Relaxed structures: Pm-3m K3OI(110) on P-3m1 Mg3Nb6O11(11-20)

2 cells of K3OI(110) on 1 of Mg3Nb6O11(11-20), with [1-10] along [0001]; the film is strained by +0.1% and −0.7% in the plane and +0.2% along its normal. The learned potential PET-MAD placed the film on the substrate, for up to three pairs of terminations. DFT then relaxed up to 6 Å on each side of the interface, with the rest of the substrate held and the rest of the film rigid, and the same atoms of each slab alone.

The interface (10 I, 30 K, 24 Mg, 48 Nb and 98 O atoms), relaxed in r2SCAN+rVV10:
210
Lattice="7.4452 0 0 0 10.4464 0 0 0 56" pbc="T T F"
O 3.36 2.787 6.544
O 1.519 9.88 6.577
O 5.851 6.064 6.766
Nb 2.561 0.895 6.972
Nb 4.476 4.547 6.977
Mg 0.649 8.715 7.944
O 1.063 1.83 7.955
O 6.064 3.672 7.978
O 3.892 0.141 8.137
Mg 7.358 5.335 8.06
O 1.22 6.824 8.074
Mg 6.628 1.854 8.222
O 6.133 8.717 8.195
Nb 5.04 6.979 8.289
Nb 2.539 3.366 8.376
Nb 2.537 6.091 9.295
O 1.142 4.41 9.386
O 3.629 7.898 9.508
Nb 4.819 4.478 9.586
O 6.176 6.076 9.603
Nb 2.508 0.838 9.684
Nb 4.882 9.645 9.691
O 1.285 9.654 9.684
O 6.153 0.839 9.757
O 3.724 2.655 9.784
O 1.283 1.658 11.122
Mg 0.563 3.521 11.134
O 6.056 3.477 11.12
O 3.673 5.275 11.124
O 1.466 6.941 11.06
O 6.172 8.821 11.139
Nb 2.594 8.85 11.117
Mg 0.002 10.436 11.136
Nb 4.865 1.597 11.195
Mg 6.956 7.014 11.189
Nb 2.581 0.807 12.534
O 6.161 0.816 12.549
O 1.284 9.631 12.549
Nb 4.864 9.64 12.534
O 3.723 2.612 12.644
O 3.723 7.835 12.644
O 1.284 4.408 12.739
O 6.161 6.039 12.739
Nb 4.864 4.416 12.754
Nb 2.581 6.03 12.754
O 3.723 0 14.152
O 1.393 1.741 14.152
Mg 6.878 1.741 14.152
Nb 2.581 3.61 14.152
O 6.161 3.592 14.152
Mg 0 5.223 14.152
Nb 4.864 6.837 14.152
O 1.284 6.854 14.152
Mg 0.567 8.705 14.152
O 6.053 8.705 14.152
Nb 4.864 4.416 15.549
Nb 2.581 6.03 15.549
O 1.284 4.408 15.564
O 6.161 6.039 15.564
O 3.723 2.612 15.66
O 3.723 7.835 15.66
Nb 2.581 0.807 15.77
O 6.161 0.816 15.755
O 1.284 9.631 15.755
Nb 4.864 9.64 15.77
Mg 0 0 17.168
O 1.284 1.631 17.168
Nb 4.864 1.614 17.168
Mg 0.567 3.482 17.168
O 6.053 3.482 17.168
O 3.723 5.223 17.168
O 1.393 6.964 17.168
Mg 6.878 6.964 17.168
Nb 2.581 8.833 17.168
O 6.161 8.815 17.168
Nb 2.581 0.807 18.565
O 6.161 0.816 18.58
O 1.284 9.631 18.58
Nb 4.864 9.64 18.565
O 3.723 2.612 18.675
O 3.723 7.835 18.675
O 1.284 4.408 18.771
Nb 4.864 4.416 18.786
Nb 2.581 6.03 18.786
O 6.161 6.039 18.771
O 3.723 0 20.183
O 1.393 1.741 20.183
Mg 6.878 1.741 20.183
Nb 2.581 3.61 20.183
O 6.161 3.592 20.183
Mg 0 5.223 20.183
Nb 4.864 6.837 20.183
O 1.284 6.854 20.183
Mg 0.567 8.705 20.183
O 6.053 8.705 20.183
O 1.284 4.408 21.596
Nb 4.864 4.416 21.581
Nb 2.581 6.03 21.581
O 6.161 6.039 21.596
O 3.723 2.612 21.691
O 3.723 7.835 21.691
Nb 2.581 0.807 21.801
O 6.161 0.816 21.786
O 1.284 9.631 21.786
Nb 4.864 9.64 21.801
Mg 0 0 23.199
O 1.284 1.631 23.199
Nb 4.864 1.614 23.199
Mg 0.567 3.482 23.199
O 6.053 3.482 23.199
O 3.723 5.223 23.199
O 1.393 6.964 23.199
Mg 6.878 6.964 23.199
Nb 2.581 8.833 23.199
O 6.161 8.815 23.199
Nb 2.581 0.807 24.596
O 6.161 0.816 24.611
O 1.284 9.631 24.611
Nb 4.864 9.64 24.596
O 3.723 2.612 24.707
O 3.723 7.835 24.707
O 1.284 4.408 24.802
Nb 4.864 4.416 24.817
Nb 2.581 6.03 24.817
O 6.161 6.039 24.802
Mg 6.932 1.793 26.135
Mg 0.616 8.745 26.091
O 3.644 0.005 26.218
Nb 2.588 3.628 26.231
O 6.158 3.596 26.245
Mg 7.429 5.196 26.207
Nb 4.855 6.795 26.189
O 1.446 1.696 26.276
O 1.216 6.881 26.255
O 6.144 8.589 26.374
O 6.117 0.781 27.647
O 1.236 4.402 27.619
Nb 2.557 6.01 27.59
O 3.702 7.839 27.643
Nb 4.828 4.455 27.656
O 6.175 6.065 27.663
O 3.636 2.623 27.796
Nb 4.78 9.639 27.789
O 1.054 9.432 27.941
Nb 2.517 0.802 28.013
Mg 7.131 7.646 28.305
Nb 4.991 1.688 28.992
Mg 7.28 0.068 29.112
Nb 2.601 8.66 29.06
O 1.115 1.583 29.188
Mg 0.486 3.444 29.173
O 5.956 3.522 29.287
O 3.709 5.343 29.307
O 6.027 8.902 29.352
O 1.206 6.947 29.454
O 6.048 0.911 30.528
K 6.047 5.906 30.613
Nb 4.484 9.979 30.586
O 1.312 4.406 30.719
Nb 2.456 5.86 30.674
O 3.373 8.046 30.742
K 1.179 0.994 31.629
K 3.769 2.95 31.724
O 3.657 0.215 32.23
O 3.21 5.727 32.377
K 3.059 8.3 33.148
I 6.909 8.4 33.158
I 6.736 3.206 33.385
K 4.929 0.568 34.593
K 4.869 5.692 34.719
K 1.002 5.687 34.825
K 0.961 0.596 35.048
I 2.889 3.146 36.622
O 6.602 5.766 36.629
I 2.884 8.368 36.642
O 6.592 0.529 36.669
K 6.557 8.358 36.731
K 6.53 3.161 36.818
K 1.005 0.542 38.555
K 4.729 0.54 38.555
K 1.005 5.766 38.555
K 4.729 5.763 38.555
O 2.869 0.543 40.415
K 2.855 3.156 40.418
I 6.582 3.153 40.419
O 2.869 5.767 40.415
K 2.855 8.38 40.418
I 6.582 8.376 40.419
K 1.006 0.54 42.28
K 4.728 0.542 42.28
K 1.006 5.763 42.28
K 4.728 5.766 42.28
O 6.592 0.543 44.141
I 2.86 3.153 44.144
K 6.577 3.156 44.144
O 6.592 5.767 44.141
I 2.86 8.376 44.144
K 6.577 8.38 44.144
K 4.643 0.538 45.869
K 4.643 5.761 45.869
K 0.872 0.542 46.159
K 0.872 5.765 46.159
O 2.932 0.54 47.795
I 6.359 3.155 47.836
O 2.932 5.763 47.795
I 6.359 8.378 47.836
K 2.511 3.156 47.867
K 2.511 8.379 47.867
K 4.689 0.542 49.418
K 4.689 5.765 49.418

The strained slab of Pm-3m K3OI(110) alone (10 I, 30 K and 10 O atoms), relaxed in r2SCAN+rVV10:
50
Lattice="7.4452 0 0 0 10.4464 0 0 0 32" pbc="T T F"
K 0.777 0.524 7.024
K 4.677 5.748 7.017
I 6.452 3.137 8.553
I 6.452 8.357 8.551
O 2.494 0.524 8.661
K 2.735 3.135 8.667
O 2.968 5.747 8.66
K 2.728 8.359 8.664
K 4.607 0.52 10.281
K 0.856 5.748 10.279
K 0.857 0.529 10.604
K 4.609 5.747 10.6
O 6.394 0.525 12.307
I 2.729 3.137 12.316
K 6.447 3.137 12.296
O 6.511 5.748 12.308
I 2.729 8.359 12.314
K 6.45 8.359 12.294
K 0.867 0.525 14.171
K 4.591 0.523 14.171
K 0.867 5.749 14.171
K 4.591 5.746 14.171
O 2.732 0.527 16.032
K 2.717 3.139 16.035
I 6.444 3.136 16.035
O 2.732 5.75 16.032
K 2.717 8.363 16.035
I 6.444 8.359 16.035
K 0.868 0.523 17.897
K 4.59 0.525 17.897
K 0.868 5.746 17.897
K 4.59 5.749 17.897
O 6.454 0.527 19.757
I 2.722 3.136 19.761
K 6.439 3.139 19.76
O 6.454 5.75 19.757
I 2.722 8.359 19.761
K 6.439 8.363 19.76
K 4.505 0.521 21.485
K 4.505 5.744 21.485
K 0.734 0.525 21.776
K 0.734 5.748 21.776
O 2.794 0.523 23.411
O 2.794 5.746 23.411
K 2.373 3.139 23.484
I 6.221 3.138 23.452
K 2.373 8.362 23.484
I 6.221 8.361 23.452
K 4.551 0.525 25.034
K 4.551 5.749 25.034

The interface (10 I, 30 K, 24 Mg, 48 Nb and 98 O atoms), relaxed in r2SCAN+rVV10:
210
Lattice="7.4452 0 0 0 10.4464 0 0 0 56" pbc="T T F"
O 3.658 7.537 6.703
O 6.108 5.948 6.926
Nb 2.503 5.977 6.938
O 1.209 4.414 6.987
Nb 4.928 4.416 7.013
Nb 4.832 6.92 8.157
O 1.42 1.797 8.333
O 6.13 3.493 8.321
Nb 2.464 3.58 8.296
Mg 7.411 5.221 8.342
O 1.257 6.822 8.305
O 6.076 8.611 8.41
O 3.76 0.022 8.491
Mg 7.008 1.827 8.595
Mg 0.495 8.549 8.577
Nb 4.828 4.425 9.69
Nb 2.607 6.022 9.7
O 6.141 6.022 9.698
Nb 2.61 0.809 9.833
O 3.705 2.615 9.848
O 1.292 4.392 9.752
O 3.736 7.825 9.799
O 1.282 9.648 9.925
Nb 4.866 9.627 9.851
O 6.185 0.785 9.954
O 1.264 1.629 11.337
Nb 4.85 1.601 11.344
O 6.044 3.484 11.308
O 3.733 5.238 11.319
Mg 6.85 6.945 11.319
O 1.388 6.967 11.298
Nb 2.601 8.847 11.341
Mg 0.564 3.468 11.376
O 6.181 8.809 11.356
Mg 0.005 10.434 11.367
Nb 2.581 0.807 12.729
O 6.161 0.816 12.744
O 1.284 9.631 12.744
Nb 4.864 9.64 12.729
O 3.723 2.612 12.839
O 3.723 7.835 12.839
O 1.284 4.408 12.934
Nb 4.864 4.416 12.949
Nb 2.581 6.03 12.949
O 6.161 6.039 12.934
O 3.723 0 14.347
O 1.393 1.741 14.347
Mg 6.878 1.741 14.347
Nb 2.581 3.61 14.347
O 6.161 3.592 14.347
Mg 0 5.223 14.347
Nb 4.864 6.837 14.347
O 1.284 6.854 14.347
Mg 0.567 8.705 14.347
O 6.053 8.705 14.347
Nb 4.864 4.416 15.744
Nb 2.581 6.03 15.744
O 1.284 4.408 15.759
O 6.161 6.039 15.759
O 3.723 2.612 15.855
O 3.723 7.835 15.855
Nb 2.581 0.807 15.965
O 6.161 0.816 15.95
O 1.284 9.631 15.95
Nb 4.864 9.64 15.965
Mg 0 0 17.362
O 1.284 1.631 17.362
Nb 4.864 1.614 17.362
Mg 0.567 3.482 17.362
O 6.053 3.482 17.362
O 3.723 5.223 17.362
O 1.393 6.964 17.362
Mg 6.878 6.964 17.362
Nb 2.581 8.833 17.362
O 6.161 8.815 17.362
Nb 2.581 0.807 18.76
O 6.161 0.816 18.775
O 1.284 9.631 18.775
Nb 4.864 9.64 18.76
O 3.723 2.612 18.87
O 3.723 7.835 18.87
O 1.284 4.408 18.966
Nb 4.864 4.416 18.981
Nb 2.581 6.03 18.981
O 6.161 6.039 18.966
O 3.723 0 20.378
O 1.393 1.741 20.378
Mg 6.878 1.741 20.378
Nb 2.581 3.61 20.378
O 6.161 3.592 20.378
Mg 0 5.223 20.378
Nb 4.864 6.837 20.378
O 1.284 6.854 20.378
Mg 0.567 8.705 20.378
O 6.053 8.705 20.378
O 1.284 4.408 21.791
Nb 4.864 4.416 21.776
Nb 2.581 6.03 21.776
O 6.161 6.039 21.791
O 3.723 2.612 21.886
O 3.723 7.835 21.886
Nb 2.581 0.807 21.996
O 6.161 0.816 21.981
O 1.284 9.631 21.981
Nb 4.864 9.64 21.996
Mg 0 0 23.394
O 1.284 1.631 23.394
Nb 4.864 1.614 23.394
Mg 0.567 3.482 23.394
O 6.053 3.482 23.394
O 3.723 5.223 23.394
O 1.393 6.964 23.394
Mg 6.878 6.964 23.394
Nb 2.581 8.833 23.394
O 6.161 8.815 23.394
Nb 2.581 0.807 24.791
O 6.161 0.816 24.806
O 1.284 9.631 24.806
Nb 4.864 9.64 24.791
O 3.723 2.612 24.902
O 3.723 7.835 24.902
O 1.284 4.408 24.997
Nb 4.864 4.416 25.012
Nb 2.581 6.03 25.012
O 6.161 6.039 24.997
Mg 6.785 1.67 26.343
Nb 2.597 3.621 26.412
O 6.209 3.557 26.404
Mg 0.001 5.216 26.373
Nb 4.849 6.827 26.413
Mg 0.657 8.779 26.363
O 3.741 10.424 26.421
O 1.223 6.893 26.457
O 6.146 8.669 26.54
O 1.293 1.791 26.595
O 1.289 4.422 27.808
Nb 4.846 4.41 27.841
O 6.164 6.009 27.796
O 3.734 2.574 27.884
Nb 2.614 6.035 27.863
O 6.269 0.806 28.042
O 3.756 7.85 27.956
Nb 2.636 0.785 28.108
O 1.312 9.575 28.097
Nb 4.904 9.625 28.118
Mg 0.316 2.883 28.474
Mg 7.208 7.42 28.559
O 6.114 3.399 29.275
O 3.696 5.208 29.264
O 1.415 7.033 29.439
O 1.365 1.627 29.511
Nb 4.899 1.679 29.485
Nb 2.564 8.826 29.53
O 6.214 8.783 29.527
Mg 0.071 0.017 29.565
O 6.191 0.819 30.829
O 3.857 2.565 30.894
K 1.703 4.53 30.873
O 1.373 9.662 30.917
Nb 4.942 9.747 30.946
Nb 2.748 0.85 30.967
K 5.308 4.961 31.084
K 0.096 7.438 31.884
O 3.913 0.064 32.439
I 3.572 7.355 32.435
K 6.227 2.624 32.673
O 7.018 5.157 32.882
I 2.015 2.436 33.516
K 1.881 9.8 34.377
K 5.123 5.23 34.743
K 1.263 5.314 34.77
K 5.028 10.44 34.816
I 6.951 7.857 36.546
O 3.229 10.244 36.525
O 3.21 5.144 36.615
K 3.055 2.508 36.663
I 6.74 2.526 36.69
K 3.268 7.682 36.75
K 1.33 5.122 38.446
K 5.052 5.125 38.446
K 1.33 10.345 38.446
K 5.052 10.348 38.446
I 3.184 2.512 40.31
K 6.902 2.515 40.309
O 6.916 5.126 40.306
I 3.184 7.735 40.31
K 6.902 7.739 40.309
O 6.916 10.349 40.306
K 1.329 5.125 42.171
K 5.053 5.122 42.171
K 1.329 10.348 42.171
K 5.053 10.345 42.171
K 3.179 2.515 44.035
I 6.906 2.512 44.035
O 3.194 5.126 44.032
K 3.179 7.739 44.035
I 6.906 7.735 44.035
O 3.194 10.349 44.032
K 1.244 5.12 45.759
K 1.244 10.343 45.759
K 4.919 5.125 46.05
K 4.919 10.348 46.05
I 2.96 2.514 47.727
O 6.978 5.122 47.686
I 2.96 7.737 47.727
O 6.978 10.345 47.686
K 6.558 2.515 47.758
K 6.558 7.738 47.758
K 1.291 5.125 49.309
K 1.291 10.348 49.309
